Relaxed structures: Fm-3m Au(111) on Pmn21 Ag3PS4(010)

14 cells of Au(111) on 2 of Ag3PS4(010), with [2-31] along [100]; the film is strained by −1.8% and −2.6% in the plane and +3.0% along its normal. The learned potential PET-MAD placed the film on the substrate, for up to three pairs of terminations. DFT then relaxed up to 6 Å on each side of the interface, with the rest of the substrate held and the rest of the film rigid, and the same atoms of each slab alone.

The interface (Ag48Au70P16S64), relaxed in r2SCAN+rVV10:
198
Lattice="0 7.5571 0 -12.9774 0 0 0 0 51.2" pbc="T T F"
S -6.92 2.116 6.72
S -0.432 2.116 6.72
S -6.921 5.45 6.727
S -0.432 5.45 6.727
Ag -9.123 1.743 7.699
Ag -2.635 1.743 7.699
Ag -9.127 5.804 7.709
Ag -2.638 5.804 7.709
P -12.803 3.782 7.763
S -10.75 3.775 7.763
P -6.315 3.782 7.763
S -4.261 3.775 7.763
Ag -6.659 0.006 8.181
Ag -0.17 0.006 8.181
S -10.489 0 8.772
S -4 0 8.772
S -7.201 3.778 9.657
S -0.712 3.778 9.657
Ag -9.858 3.776 10.158
Ag -3.369 3.776 10.158
P -9.559 0 10.617
P -3.07 0 10.617
S -7.51 7.554 10.596
S -1.022 7.554 10.596
Ag -12.65 2.185 11.269
Ag -6.161 2.185 11.269
Ag -12.65 5.371 11.27
Ag -6.161 5.371 11.27
S -10.201 1.675 11.627
S -3.712 1.675 11.627
S -10.201 5.882 11.627
S -3.712 5.882 11.627
S -6.957 2.103 13.755
S -0.468 2.103 13.755
S -6.957 5.454 13.755
S -0.468 5.454 13.755
Ag -9.396 1.687 14.073
Ag -2.907 1.687 14.073
Ag -9.396 5.87 14.073
Ag -2.907 5.87 14.073
P -12.811 3.778 14.779
S -10.771 3.778 14.797
P -6.322 3.778 14.779
S -4.282 3.778 14.797
Ag -6.51 0 15.115
Ag -0.021 0 15.115
S -10.432 0 15.595
S -3.943 0 15.595
S -7.188 3.778 16.641
S -0.699 3.778 16.641
Ag -9.754 3.778 17.121
Ag -3.265 3.778 17.121
S -7.527 0 17.439
S -1.038 0 17.439
P -9.566 0 17.457
P -3.078 0 17.457
Ag -12.64 2.092 18.163
Ag -6.152 2.092 18.163
Ag -12.64 5.465 18.163
Ag -6.152 5.465 18.163
S -10.201 1.675 18.481
S -3.712 1.675 18.481
S -10.201 5.882 18.481
S -3.712 5.882 18.481
S -6.957 2.103 20.61
S -0.468 2.103 20.61
S -6.957 5.454 20.61
S -0.468 5.454 20.61
Ag -9.396 1.687 20.928
Ag -2.907 1.687 20.928
Ag -9.396 5.87 20.928
Ag -2.907 5.87 20.928
P -12.811 3.778 21.634
P -6.322 3.778 21.634
S -10.771 3.778 21.652
S -4.282 3.778 21.652
Ag -6.51 0 21.97
Ag -0.021 0 21.97
S -10.432 0 22.45
S -3.943 0 22.45
S -7.188 3.778 23.496
S -0.699 3.778 23.496
Ag -9.754 3.778 23.976
Ag -3.265 3.778 23.976
P -9.566 0 24.311
S -7.527 0 24.294
P -3.078 0 24.311
S -1.038 0 24.294
Ag -12.64 2.092 25.018
Ag -6.152 2.092 25.018
Ag -12.64 5.465 25.018
Ag -6.152 5.465 25.018
S -10.201 1.675 25.336
S -3.712 1.675 25.336
S -10.201 5.882 25.336
S -3.712 5.882 25.336
S -6.957 2.103 27.464
S -0.468 2.103 27.464
S -6.957 5.454 27.464
S -0.468 5.454 27.464
Ag -9.386 1.675 27.785
Ag -2.905 1.726 27.774
Ag -9.39 5.82 27.753
Ag -2.901 5.854 27.78
P -12.815 3.777 28.534
S -10.768 3.76 28.491
P -6.32 3.781 28.508
S -4.279 3.785 28.527
Ag -6.64 0 28.833
Ag -0.089 7.545 28.781
S -4.069 0.006 29.159
S -10.499 7.508 29.199
S -7.175 3.898 30.377
S -0.565 3.833 30.465
Ag -9.672 3.44 30.771
Ag -3.09 3.731 30.811
S -1.238 0.182 31.015
P -3.298 0.037 31.057
P -9.678 7.375 31.075
S -7.623 7.513 31.144
S -4.112 1.702 31.989
S -10.352 5.629 31.955
S -10.366 1.45 32.15
Ag -12.894 5.903 32.113
S -3.817 5.869 32.052
Ag -6.865 2.247 32.249
Ag -12.908 1.994 32.282
Ag -6.392 5.526 32.279
Au -8.829 3.28 34.545
Au -6.086 3.774 34.527
Au -12.627 0.024 34.566
Au -9.812 0.603 34.627
Au -4.218 1.588 34.558
Au -1.468 2.172 34.601
Au -0.555 4.845 34.595
Au -10.724 5.44 34.584
Au -7.955 5.959 34.608
Au -2.37 6.984 34.633
Au -7.024 1.069 34.692
Au -11.665 2.78 34.689
Au -3.308 4.289 34.658
Au -5.173 6.463 34.695
Au -2.696 1.109 37.03
Au -4.557 3.249 37.03
Au -9.183 4.889 37.042
Au -11.032 7.062 37.016
Au -8.26 0.022 37.06
Au -5.459 0.563 37.061
Au -12.885 1.643 37.08
Au -10.099 2.203 37.052
Au -7.329 2.731 37.074
Au -1.753 3.801 37.081
Au -11.949 4.374 37.079
Au -6.401 5.408 37.084
Au -3.61 5.954 37.082
Au -0.83 6.509 37.065
Au -3.95 0.027 39.48
Au -1.169 0.566 39.48
Au -11.366 1.106 39.48
Au -8.585 1.646 39.48
Au -5.804 2.186 39.48
Au -3.023 2.726 39.48
Au -0.242 3.265 39.48
Au -10.439 3.805 39.48
Au -7.658 4.345 39.48
Au -4.877 4.885 39.48
Au -2.096 5.425 39.48
Au -12.293 5.964 39.48
Au -9.512 6.504 39.48
Au -6.731 7.044 39.48
Au -12.601 0.02 41.93
Au -9.82 0.559 41.93
Au -7.039 1.099 41.93
Au -4.258 1.639 41.93
Au -1.477 2.179 41.93
Au -11.674 2.719 41.93
Au -8.893 3.258 41.93
Au -6.112 3.798 41.93
Au -3.331 4.338 41.93
Au -0.55 4.878 41.93
Au -10.747 5.418 41.93
Au -7.966 5.957 41.93
Au -5.185 6.497 41.93
Au -2.404 7.037 41.93
Au -8.273 0.019 44.442
Au -5.492 0.559 44.442
Au -2.711 1.099 44.442
Au -12.907 1.638 44.442
Au -10.127 2.178 44.442
Au -7.346 2.718 44.442
Au -4.565 3.258 44.442
Au -1.784 3.798 44.442
Au -11.98 4.337 44.442
Au -9.2 4.877 44.442
Au -6.419 5.417 44.442
Au -3.638 5.957 44.442
Au -0.857 6.497 44.442
Au -11.053 7.036 44.442

The strained slab of Fm-3m Au(111) alone (Au70), relaxed in r2SCAN+rVV10:
70
Lattice="0 7.5571 0 -12.9774 0 0 0 0 23.04" pbc="T T F"
Au -12.564 0.024 6.644
Au -9.783 0.564 6.644
Au -7.002 1.104 6.644
Au -4.221 1.644 6.644
Au -1.44 2.183 6.644
Au -11.637 2.723 6.644
Au -8.856 3.263 6.644
Au -6.075 3.803 6.644
Au -3.294 4.342 6.643
Au -0.513 4.882 6.644
Au -10.71 5.422 6.644
Au -7.929 5.962 6.644
Au -5.148 6.502 6.644
Au -2.367 7.041 6.644
Au -8.229 0.033 9.109
Au -5.448 0.572 9.109
Au -2.667 1.112 9.109
Au -12.864 1.652 9.109
Au -10.083 2.192 9.109
Au -7.302 2.731 9.109
Au -4.521 3.271 9.109
Au -1.74 3.811 9.109
Au -11.937 4.351 9.109
Au -9.155 4.891 9.109
Au -6.375 5.43 9.109
Au -3.594 5.97 9.109
Au -0.813 6.51 9.109
Au -11.009 7.05 9.109
Au -3.914 0.02 11.525
Au -1.133 0.56 11.525
Au -11.33 1.099 11.525
Au -8.549 1.639 11.525
Au -5.768 2.179 11.525
Au -2.987 2.719 11.525
Au -0.206 3.259 11.525
Au -10.403 3.798 11.525
Au -7.622 4.338 11.525
Au -4.841 4.878 11.525
Au -2.06 5.418 11.525
Au -12.257 5.958 11.525
Au -9.476 6.497 11.525
Au -6.695 7.037 11.525
Au -12.565 0.013 13.975
Au -9.784 0.553 13.975
Au -7.003 1.092 13.975
Au -4.222 1.632 13.975
Au -1.441 2.172 13.975
Au -11.638 2.712 13.975
Au -8.857 3.252 13.975
Au -6.076 3.791 13.975
Au -3.295 4.331 13.975
Au -0.514 4.871 13.975
Au -10.711 5.411 13.975
Au -7.93 5.95 13.975
Au -5.149 6.49 13.975
Au -2.368 7.03 13.975
Au -8.237 0.012 16.487
Au -5.456 0.552 16.487
Au -2.675 1.092 16.487
Au -12.871 1.632 16.487
Au -10.091 2.171 16.487
Au -7.31 2.711 16.487
Au -4.529 3.251 16.487
Au -1.748 3.791 16.487
Au -11.944 4.33 16.487
Au -9.164 4.87 16.487
Au -6.383 5.41 16.487
Au -3.602 5.95 16.487
Au -0.821 6.49 16.487
Au -11.018 7.029 16.487
